Relaxed structures from a DFT study of the etch step (*O)SiF3 + HF(g) + H2O(g) → *OH + H2O(g) + SiF4(g) (HF breaking the last Si-O back bond, with H2O as the proton's relay; once the site has reacted with 1 HF) on α-quartz SiO2(0001) with 9.7 geminal silanols per nm²

They can include metastable forms and reference structures, such as a clean host or a free molecule. Learned potentials proposed many of the starting structures, and made any amorphous part.

A slab (F4H30O83Si35), relaxed in r2SCAN+rVV10 with the first 56 atoms held:
152
Lattice="12.8783 0 0 -6.4392 11.153 0 0 0 25" pbc="T T F"
O 4.898 0.035 6
H 0.004 0.703 6.009
O 0.299 1.628 6
H 8.283 2.296 6.009
O 8.578 3.221 6
H 3.683 3.89 6.009
O 3.978 4.815 6
H -0.916 5.483 6.009
O -0.621 6.408 6
H 7.363 7.076 6.009
O 7.658 8.001 6
H 2.764 8.669 6.009
O 3.058 9.595 6
H -1.836 10.263 6.009
H 6.634 0.006 6.192
H 2.035 1.599 6.192
H 10.314 3.192 6.192
H 5.714 4.786 6.192
H 1.115 6.379 6.192
H -3.484 7.972 6.192
H 4.794 9.565 6.192
O 7.541 0.274 6.441
O 2.942 1.867 6.441
O -1.658 3.46 6.441
O 6.621 5.053 6.441
O 2.022 6.647 6.441
O -2.578 8.24 6.441
O 5.701 9.833 6.441
Si 4.106 0.968 7.098
Si -0.493 2.562 7.098
Si 7.786 4.155 7.098
Si 3.187 5.748 7.098
Si -1.413 7.341 7.098
Si 6.866 8.935 7.098
Si 2.267 10.528 7.098
O 9.677 0.513 7.697
O 5.077 2.107 7.697
O 0.478 3.7 7.697
O 8.757 5.293 7.697
O 4.157 6.887 7.697
O -0.442 8.48 7.697
O -5.042 10.073 7.697
O -0.869 1.538 8.291
O 7.41 3.131 8.291
O 2.81 4.724 8.291
O -1.789 6.317 8.291
O 6.49 7.911 8.291
O 1.891 9.504 8.291
O -2.709 11.097 8.291
Si 10.744 0.739 8.89
Si 6.144 2.333 8.89
Si 1.545 3.926 8.89
Si -3.054 5.519 8.89
Si 5.225 7.113 8.89
Si 0.625 8.706 8.89
Si -3.974 10.299 8.89
O 6.622 0.916 9.486
O 2.057 2.521 9.502
O 10.316 4.103 9.48
O 5.704 5.703 9.504
O 1.091 7.296 9.516
O -3.491 8.882 9.475
O 4.795 10.474 9.479
O 10.042 1.564 10.081
O 5.471 3.166 10.096
O 0.852 4.761 10.084
O 9.15 6.375 10.101
O 4.494 7.943 10.066
O -0.068 9.555 10.087
O -4.66 11.136 10.085
Si 1.729 1.473 10.69
Si 9.986 3.06 10.668
Si 5.412 4.657 10.701
Si 0.82 6.245 10.715
Si -3.74 7.876 10.712
Si 4.446 9.436 10.667
Si -0.113 11.045 10.701
O 0.242 1.722 11.266
O 8.505 3.295 11.254
O 3.943 4.832 11.341
O 2.99 9.723 11.295
O 4.872 0.151 11.364
O -0.627 6.441 11.404
O 7.725 8.167 11.441
O 6.531 4.893 11.849
O 1.961 6.447 11.844
O -2.574 8.124 11.799
O 5.53 9.592 11.844
O 7.43 0.126 11.858
O 2.798 1.651 11.896
O -1.813 3.252 11.854
Si -0.465 2.591 12.429
Si 7.849 4.175 12.437
Si 4.143 1.022 12.512
Si 3.24 5.718 12.497
Si -1.316 7.408 12.505
Si 6.877 9.024 12.517
Si 2.319 10.607 12.476
O 0.537 3.739 12.942
O 9.776 0.586 13.017
O 8.935 5.234 12.976
O 4.322 6.778 13.036
O -0.223 8.462 13.034
O -5.133 10.291 13.044
O 5.105 2.2 13.06
H -5.681 10.928 13.523
O -0.793 1.625 13.689
O 7.441 3.242 13.689
O 1.965 9.687 13.75
O 3.829 0.065 13.787
O 2.789 4.809 13.758
O -1.851 6.598 13.797
O 6.483 8.092 13.781
Si 1.469 4.017 14.241
Si 10.798 0.811 14.262
Si 6.168 2.43 14.258
Si -3.03 5.6 14.267
Si 5.246 7.192 14.294
Si 0.757 8.758 14.304
O 6.634 0.979 14.819
O 2.02 2.664 14.938
O -2.219 4.371 14.927
O 1.531 7.465 14.899
O 4.981 10.633 14.895
O 5.93 5.895 15.023
H 10.31 3.478 15.143
H 1.083 6.627 15.142
F -3.296 9.082 15.12
H 4.546 9.782 15.094
Si -3.237 10.655 15.118
H -0.363 4.809 15.239
H 6.89 5.986 15.175
O 0.602 4.959 15.26
O 8.834 6.302 15.344
H 3.348 7.823 15.278
O 4.302 8.039 15.318
H -0.224 10.44 15.299
O 10.119 1.817 15.354
H 1.387 2.074 15.354
H 5.51 4.228 15.421
F 1.77 0.019 15.518
H 7.315 0.993 15.522
O 5.527 3.251 15.512
H -3.941 7.253 15.465
O -0.085 9.493 15.47
H 9.495 1.509 16.033
F -2.34 11.082 16.348
F 8.105 1.116 17.009
H 5.695 2.454 17.034
H 7.191 1.433 17.417
H 5.36 1.084 17.672
O 5.966 1.832 17.753

A slab (F4H30O83Si35), relaxed in r2SCAN+rVV10 with the first 56 atoms held:
152
Lattice="12.8783 0 0 -6.4392 11.153 0 0 0 25" pbc="T T F"
O 4.898 0.035 6
H 0.004 0.703 6.009
O 0.299 1.628 6
H 8.283 2.296 6.009
O 8.578 3.221 6
H 3.683 3.89 6.009
O 3.978 4.815 6
H -0.916 5.483 6.009
O -0.621 6.408 6
H 7.363 7.076 6.009
O 7.658 8.001 6
H 2.764 8.669 6.009
O 3.058 9.595 6
H -1.836 10.263 6.009
H 6.634 0.006 6.192
H 2.035 1.599 6.192
H 10.314 3.192 6.192
H 5.714 4.786 6.192
H 1.115 6.379 6.192
H -3.484 7.972 6.192
H 4.794 9.565 6.192
O 7.541 0.274 6.441
O 2.942 1.867 6.441
O -1.658 3.46 6.441
O 6.621 5.053 6.441
O 2.022 6.647 6.441
O -2.578 8.24 6.441
O 5.701 9.833 6.441
Si 4.106 0.968 7.098
Si -0.493 2.562 7.098
Si 7.786 4.155 7.098
Si 3.187 5.748 7.098
Si -1.413 7.341 7.098
Si 6.866 8.935 7.098
Si 2.267 10.528 7.098
O 9.677 0.513 7.697
O 5.077 2.107 7.697
O 0.478 3.7 7.697
O 8.757 5.293 7.697
O 4.157 6.887 7.697
O -0.442 8.48 7.697
O -5.042 10.073 7.697
O -0.869 1.538 8.291
O 7.41 3.131 8.291
O 2.81 4.724 8.291
O -1.789 6.317 8.291
O 6.49 7.911 8.291
O 1.891 9.504 8.291
O -2.709 11.097 8.291
Si 10.744 0.739 8.89
Si 6.144 2.333 8.89
Si 1.545 3.926 8.89
Si -3.054 5.519 8.89
Si 5.225 7.113 8.89
Si 0.625 8.706 8.89
Si -3.974 10.299 8.89
O 6.627 0.915 9.481
O 2.033 2.521 9.519
O 10.317 4.101 9.471
O 5.696 5.694 9.487
O 1.1 7.301 9.518
O -3.472 8.893 9.493
O 4.815 10.479 9.476
O 10.036 1.563 10.077
O 5.465 3.161 10.094
O 0.85 4.773 10.082
O 9.158 6.378 10.1
O 4.5 7.939 10.067
O -0.079 9.55 10.085
O -4.669 11.137 10.083
Si 1.71 1.467 10.705
Si 9.978 3.061 10.659
Si 5.402 4.656 10.69
Si 0.829 6.254 10.72
Si -3.736 7.876 10.72
Si 4.457 9.435 10.658
Si -0.117 11.044 10.693
O 8.495 3.307 11.235
O 2.985 9.723 11.242
O 0.229 1.702 11.308
O 3.934 4.835 11.331
O 4.871 0.166 11.355
O -0.604 6.484 11.429
O 7.717 8.171 11.42
O 7.427 0.104 11.849
O -1.822 3.26 11.843
O 6.521 4.911 11.83
O -2.593 8.1 11.844
O 2.789 1.652 11.901
O 1.965 6.453 11.855
O 5.522 9.573 11.853
Si -0.491 2.594 12.449
Si 7.839 4.194 12.414
Si 2.329 10.59 12.441
Si 4.153 1.052 12.5
Si 3.24 5.708 12.5
Si 6.874 9.003 12.518
Si -1.333 7.39 12.551
O 0.517 3.749 12.944
O 8.919 5.266 12.944
O 9.797 0.556 12.975
O 5.108 2.243 13.03
O 4.317 6.764 13.052
O -5.133 10.261 13.064
O -0.304 8.475 13.164
H -5.675 10.841 13.618
O -0.85 1.683 13.739
O 7.448 3.276 13.676
O 2.011 9.615 13.686
O 3.874 0.095 13.789
O 2.785 4.786 13.751
O -1.839 6.514 13.813
O 6.508 8.039 13.768
Si 6.217 2.384 14.217
Si 1.464 4.001 14.235
Si 10.784 0.77 14.252
Si -3.057 5.552 14.261
Si 5.271 7.149 14.297
Si 0.81 8.736 14.309
O 6.866 0.987 14.657
O 5.06 10.588 14.785
H 6.402 0.174 14.908
O 2.001 2.638 14.922
O -2.306 4.276 14.905
O 1.573 7.438 14.904
O 5.92 5.829 15.01
F -3.189 9.075 15.092
H 4.636 9.754 15.065
Si -3.168 10.65 15.116
H 10.169 3.424 15.161
H 6.876 5.9 15.187
H 1.115 6.606 15.154
H 1.364 2.058 15.349
H -0.346 4.798 15.263
O 0.615 4.949 15.271
H 3.411 7.806 15.314
O 4.363 8.018 15.34
O 10.013 1.633 15.402
O 8.838 6.265 15.36
H -3.992 7.226 15.406
O 5.58 3.098 15.539
H 5.477 4.067 15.483
O 0.047 9.587 15.479
F -4.61 11.127 15.532
H 9.304 1.187 15.898
H 0.632 9.934 16.176
F -2.271 11.078 16.343
F 8.126 0.106 17.013
H 6.044 2.192 16.983
H 7.377 0.723 17.287
H 5.489 0.982 17.748
O 6.274 1.536 17.679

A slab (F4H30O83Si35), relaxed in r2SCAN+rVV10 with the first 56 atoms held:
152
Lattice="12.8783 0 0 -6.4392 11.153 0 0 0 25" pbc="T T F"
O 4.898 0.035 6
H 0.004 0.703 6.009
O 0.299 1.628 6
H 8.283 2.296 6.009
O 8.578 3.221 6
H 3.683 3.89 6.009
O 3.978 4.815 6
H -0.916 5.483 6.009
O -0.621 6.408 6
H 7.363 7.076 6.009
O 7.658 8.001 6
H 2.764 8.669 6.009
O 3.058 9.595 6
H -1.836 10.263 6.009
H 6.634 0.006 6.192
H 2.035 1.599 6.192
H 10.314 3.192 6.192
H 5.714 4.786 6.192
H 1.115 6.379 6.192
H -3.484 7.972 6.192
H 4.794 9.565 6.192
O 7.541 0.274 6.441
O 2.942 1.867 6.441
O -1.658 3.46 6.441
O 6.621 5.053 6.441
O 2.022 6.647 6.441
O -2.578 8.24 6.441
O 5.701 9.833 6.441
Si 4.106 0.968 7.098
Si -0.493 2.562 7.098
Si 7.786 4.155 7.098
Si 3.187 5.748 7.098
Si -1.413 7.341 7.098
Si 6.866 8.935 7.098
Si 2.267 10.528 7.098
O 9.677 0.513 7.697
O 5.077 2.107 7.697
O 0.478 3.7 7.697
O 8.757 5.293 7.697
O 4.157 6.887 7.697
O -0.442 8.48 7.697
O -5.042 10.073 7.697
O -0.869 1.538 8.291
O 7.41 3.131 8.291
O 2.81 4.724 8.291
O -1.789 6.317 8.291
O 6.49 7.911 8.291
O 1.891 9.504 8.291
O -2.709 11.097 8.291
Si 10.744 0.739 8.89
Si 6.144 2.333 8.89
Si 1.545 3.926 8.89
Si -3.054 5.519 8.89
Si 5.225 7.113 8.89
Si 0.625 8.706 8.89
Si -3.974 10.299 8.89
O 6.625 0.912 9.473
O 2.036 2.517 9.507
O 10.326 4.104 9.47
O 5.704 5.697 9.49
O 1.102 7.3 9.516
O -3.473 8.89 9.485
O 4.782 10.475 9.495
O 10.04 1.568 10.078
O 5.473 3.162 10.097
O 0.853 4.769 10.084
O 9.158 6.376 10.102
O 4.497 7.938 10.069
O -0.072 9.552 10.089
O -4.67 11.134 10.083
Si 1.715 1.468 10.697
Si 9.987 3.065 10.658
Si 5.41 4.657 10.691
Si 0.835 6.251 10.718
Si -3.731 7.876 10.716
Si 4.447 9.427 10.68
Si -0.109 11.049 10.693
O 8.504 3.315 11.23
O 0.233 1.709 11.294
O 3.939 4.83 11.324
O 2.992 9.686 11.324
O 4.886 0.175 11.366
O -0.6 6.475 11.422
O 7.725 8.169 11.421
O 7.453 0.126 11.829
O -1.818 3.259 11.848
O 6.528 4.909 11.836
O 1.977 6.448 11.847
O -2.581 8.106 11.829
O 2.795 1.658 11.888
O 5.535 9.578 11.853
Si -0.479 2.596 12.442
Si 7.849 4.192 12.414
Si 4.155 1.061 12.502
Si 3.25 5.703 12.496
Si -1.32 7.399 12.537
Si 6.887 9.01 12.514
Si 2.318 10.602 12.479
O 0.527 3.748 12.945
O 9.794 0.569 13.005
O 5.089 2.276 13.021
O 8.927 5.259 12.958
O 4.345 6.747 13.042
O -0.276 8.476 13.13
O -5.117 10.266 13.054
H -5.637 10.837 13.635
O -0.827 1.674 13.73
O 7.459 3.256 13.666
O 2.803 4.776 13.745
O 3.849 0.116 13.785
O -1.831 6.535 13.805
O 6.515 8.055 13.77
O 1.945 9.715 13.778
Si 6.194 2.406 14.203
Si 1.481 3.993 14.233
Si 10.802 0.784 14.263
Si -3.042 5.573 14.263
Si 5.281 7.157 14.291
Si 0.792 8.72 14.324
O 6.602 0.909 14.607
O 1.651 7.413 14.78
O 5.047 10.604 14.834
O 2.016 2.627 14.916
O -2.28 4.311 14.923
O 5.958 5.861 15.027
H 1.201 6.602 15.098
F -3.141 9.072 15.086
H 4.622 9.754 15.062
Si -3.127 10.646 15.121
H 10.212 3.447 15.165
H 6.918 5.955 15.181
H 3.39 7.807 15.237
H 7.231 0.723 15.319
H 1.374 2.029 15.309
H -0.317 4.815 15.265
O 0.647 4.945 15.275
O 4.344 8.019 15.313
O 10.06 1.69 15.405
O 8.848 6.296 15.352
H -3.954 7.255 15.41
O 5.607 3.174 15.525
H 5.573 4.151 15.46
F -4.577 11.1 15.548
O -0.045 9.331 15.572
H 9.431 1.269 16.013
H 0.459 9.798 16.246
F -2.249 11.071 16.365
F 7.981 0.474 16.854
H 5.884 2.329 16.958
H 7.152 1.01 17.271
H 5.344 1.012 17.548
O 6.077 1.636 17.644

A slab (F4H30O83Si35), relaxed in r2SCAN+rVV10 with the first 56 atoms held:
152
Lattice="12.8783 0 0 -6.4392 11.153 0 0 0 25" pbc="T T F"
O 4.898 0.035 6
H 0.004 0.703 6.009
O 0.299 1.628 6
H 8.283 2.296 6.009
O 8.578 3.221 6
H 3.683 3.89 6.009
O 3.978 4.815 6
H -0.916 5.483 6.009
O -0.621 6.408 6
H 7.363 7.076 6.009
O 7.658 8.001 6
H 2.764 8.669 6.009
O 3.058 9.595 6
H -1.836 10.263 6.009
H 6.634 0.006 6.192
H 2.035 1.599 6.192
H 10.314 3.192 6.192
H 5.714 4.786 6.192
H 1.115 6.379 6.192
H -3.484 7.972 6.192
H 4.794 9.565 6.192
O 7.541 0.274 6.441
O 2.942 1.867 6.441
O -1.658 3.46 6.441
O 6.621 5.053 6.441
O 2.022 6.647 6.441
O -2.578 8.24 6.441
O 5.701 9.833 6.441
Si 4.106 0.968 7.098
Si -0.493 2.562 7.098
Si 7.786 4.155 7.098
Si 3.187 5.748 7.098
Si -1.413 7.341 7.098
Si 6.866 8.935 7.098
Si 2.267 10.528 7.098
O 9.677 0.513 7.697
O 5.077 2.107 7.697
O 0.478 3.7 7.697
O 8.757 5.293 7.697
O 4.157 6.887 7.697
O -0.442 8.48 7.697
O -5.042 10.073 7.697
O -0.869 1.538 8.291
O 7.41 3.131 8.291
O 2.81 4.724 8.291
O -1.789 6.317 8.291
O 6.49 7.911 8.291
O 1.891 9.504 8.291
O -2.709 11.097 8.291
Si 10.744 0.739 8.89
Si 6.144 2.333 8.89
Si 1.545 3.926 8.89
Si -3.054 5.519 8.89
Si 5.225 7.113 8.89
Si 0.625 8.706 8.89
Si -3.974 10.299 8.89
O 6.627 0.915 9.486
O 2.048 2.523 9.516
O 10.29 4.104 9.499
O 5.71 5.701 9.493
O 1.085 7.289 9.499
O -3.483 8.886 9.477
O 4.799 10.471 9.465
O 10.053 1.571 10.089
O 5.472 3.168 10.097
O 0.854 4.764 10.088
O 9.141 6.38 10.092
O 4.496 7.936 10.067
O -0.062 9.542 10.089
O -4.657 11.138 10.085
Si 1.736 1.469 10.705
Si 10.004 3.062 10.702
Si 5.432 4.663 10.699
Si 0.816 6.251 10.709
Si -3.752 7.878 10.711
Si 4.448 9.433 10.653
Si -0.12 11.033 10.686
O 2.967 9.707 11.235
O 4.845 0.099 11.311
O 0.261 1.701 11.312
O 8.546 3.271 11.363
O 3.972 4.858 11.36
O -0.619 6.452 11.419
O 7.708 8.19 11.419
O -1.748 3.282 11.84
O 6.563 4.901 11.831
O 1.968 6.479 11.823
O -2.592 8.107 11.811
O 5.515 9.605 11.838
O 7.404 0.108 11.867
O 2.827 1.651 11.895
Si 2.321 10.586 12.425
Si 4.165 0.977 12.476
Si -0.437 2.595 12.464
Si 7.863 4.212 12.49
Si 3.268 5.792 12.475
Si -1.335 7.402 12.522
Si 6.874 9.049 12.508
O 9.798 0.557 12.933
O 5.211 2.101 12.985
O 0.631 3.686 12.982
O 8.947 5.28 13.006
O 4.328 6.88 12.996
O -0.258 8.49 13.038
O -5.129 10.319 13.013
H -5.64 10.887 13.607
O -0.826 1.671 13.735
O 1.98 9.666 13.706
O 3.88 0.056 13.777
O 7.395 3.345 13.779
O 2.818 4.927 13.771
O -1.827 6.59 13.823
O 6.49 8.138 13.784
Si 10.762 0.809 14.22
Si 6.133 2.468 14.26
Si 1.537 4.08 14.261
Si -2.99 5.569 14.309
Si 5.261 7.226 14.282
Si 0.726 8.817 14.28
O -2.081 4.311 14.813
O 4.993 10.659 14.858
H 6.524 0.279 15.037
O 2.264 2.818 15.003
O 6.012 5.961 14.953
O 1.427 7.562 15.02
O 6.819 1.224 15.059
H 10.387 3.486 15.136
H 4.573 9.815 15.111
Si -3.153 10.687 15.146
H -0.348 4.78 15.207
H 5.583 5.121 15.194
H 0.993 6.704 15.203
F -3.208 9.133 15.22
H 8.956 1.613 15.265
O 9.916 1.743 15.269
H 4.263 3.193 15.263
O 5.222 3.343 15.305
O 0.614 4.967 15.268
H 3.375 7.858 15.314
O 4.325 8.068 15.326
O -0.129 9.772 15.287
H 1.729 2.138 15.427
H 8.021 6.221 15.35
F 1.847 0.111 15.47
O 8.971 6.12 15.509
F 4.155 0.092 16.339
H -0.022 9.685 16.266
H 6.567 1.401 16.905
F 0.157 9.905 17.848
O 6.476 1.206 17.857
H 0.099 10.888 17.931
H 5.602 1.53 18.098

A slab (H28O82Si34), relaxed in r2SCAN+rVV10 with the first 56 atoms held:
144
Lattice="12.8783 0 0 -6.4392 11.153 0 0 0 25" pbc="T T F"
O 4.898 0.035 6
H 0.004 0.703 6.009
O 0.299 1.628 6
H 8.283 2.296 6.009
O 8.578 3.221 6
H 3.683 3.89 6.009
O 3.978 4.815 6
H -0.916 5.483 6.009
O -0.621 6.408 6
H 7.363 7.076 6.009
O 7.658 8.001 6
H 2.764 8.669 6.009
O 3.058 9.595 6
H -1.836 10.263 6.009
H 6.634 0.006 6.192
H 2.035 1.599 6.192
H 10.314 3.192 6.192
H 5.714 4.786 6.192
H 1.115 6.379 6.192
H -3.484 7.972 6.192
H 4.794 9.565 6.192
O 7.541 0.274 6.441
O 2.942 1.867 6.441
O -1.658 3.46 6.441
O 6.621 5.053 6.441
O 2.022 6.647 6.441
O -2.578 8.24 6.441
O 5.701 9.833 6.441
Si 4.106 0.968 7.098
Si -0.493 2.562 7.098
Si 7.786 4.155 7.098
Si 3.187 5.748 7.098
Si -1.413 7.341 7.098
Si 6.866 8.935 7.098
Si 2.267 10.528 7.098
O 9.677 0.513 7.697
O 5.077 2.107 7.697
O 0.478 3.7 7.697
O 8.757 5.293 7.697
O 4.157 6.887 7.697
O -0.442 8.48 7.697
O -5.042 10.073 7.697
O -0.869 1.538 8.291
O 7.41 3.131 8.291
O 2.81 4.724 8.291
O -1.789 6.317 8.291
O 6.49 7.911 8.291
O 1.891 9.504 8.291
O -2.709 11.097 8.291
Si 10.744 0.739 8.89
Si 6.144 2.333 8.89
Si 1.545 3.926 8.89
Si -3.054 5.519 8.89
Si 5.225 7.113 8.89
Si 0.625 8.706 8.89
Si -3.974 10.299 8.89
O 6.657 0.914 9.453
O 2.053 2.529 9.532
O 10.293 4.107 9.499
O 5.693 5.692 9.485
O 1.085 7.287 9.5
O -3.496 8.879 9.469
O 4.783 10.472 9.481
O 10.051 1.574 10.085
O 5.476 3.158 10.107
O 0.847 4.758 10.082
O 9.131 6.378 10.091
O 4.515 7.939 10.08
O -0.055 9.544 10.086
O -4.647 11.138 10.095
Si 1.76 1.471 10.725
Si 10.002 3.064 10.7
Si 5.422 4.658 10.696
Si 0.808 6.243 10.701
Si -3.757 7.875 10.705
Si 4.455 9.434 10.676
Si -0.101 11.046 10.661
O 4.863 0.137 11.251
O 0.285 1.701 11.343
O 2.985 9.678 11.299
O 8.545 3.282 11.357
O 3.962 4.846 11.364
O -0.643 6.423 11.387
O 7.723 8.201 11.448
O 7.426 0.123 11.835
O -1.747 3.279 11.834
O 6.555 4.915 11.819
O 1.948 6.46 11.828
O -2.59 8.112 11.794
O 5.547 9.63 11.841
O 2.851 1.623 11.918
Si 2.318 10.605 12.446
Si 4.172 0.89 12.504
Si -0.434 2.605 12.472
Si 7.85 4.219 12.481
Si 3.249 5.773 12.479
Si -1.334 7.388 12.487
Si 6.87 9.033 12.537
O 9.813 0.566 12.934
O 0.61 3.72 12.988
O 8.927 5.299 12.996
O 4.299 6.869 13.003
O -0.233 8.464 12.965
O 5.219 1.95 13.12
O -5.129 10.282 13.128
H -3.463 10.542 13.598
H -5.658 10.831 13.725
O -2.599 10.991 13.703
O -0.836 1.707 13.757
O 7.375 3.362 13.763
O 2.801 4.916 13.781
O -1.832 6.611 13.808
O 6.458 8.114 13.792
O 1.926 9.741 13.756
Si 10.751 0.842 14.235
Si 6.18 2.436 14.327
Si 1.498 4.109 14.282
Si -3.026 5.624 14.298
Si 5.218 7.216 14.297
Si 0.635 8.901 14.258
H -1.205 10.058 14.754
O -2.157 4.363 14.857
O 5.003 10.693 14.872
O 5.959 5.964 14.995
O 6.995 1.269 15.098
O 2.167 2.834 15.056
H 10.309 3.523 15.14
O 1.315 7.702 15.105
H 4.576 9.849 15.113
H -0.385 4.838 15.207
H 5.558 5.097 15.199
O -0.336 9.869 15.156
H 6.633 0.372 15.255
H 8.926 1.6 15.297
O 9.888 1.762 15.274
H 4.299 3.163 15.306
O 5.25 3.351 15.321
O 0.576 5.026 15.264
H 7.98 6.275 15.33
H 0.896 6.835 15.261
H 3.332 7.919 15.301
O 4.288 8.098 15.314
O 8.943 6.305 15.438
H 1.625 2.336 15.672
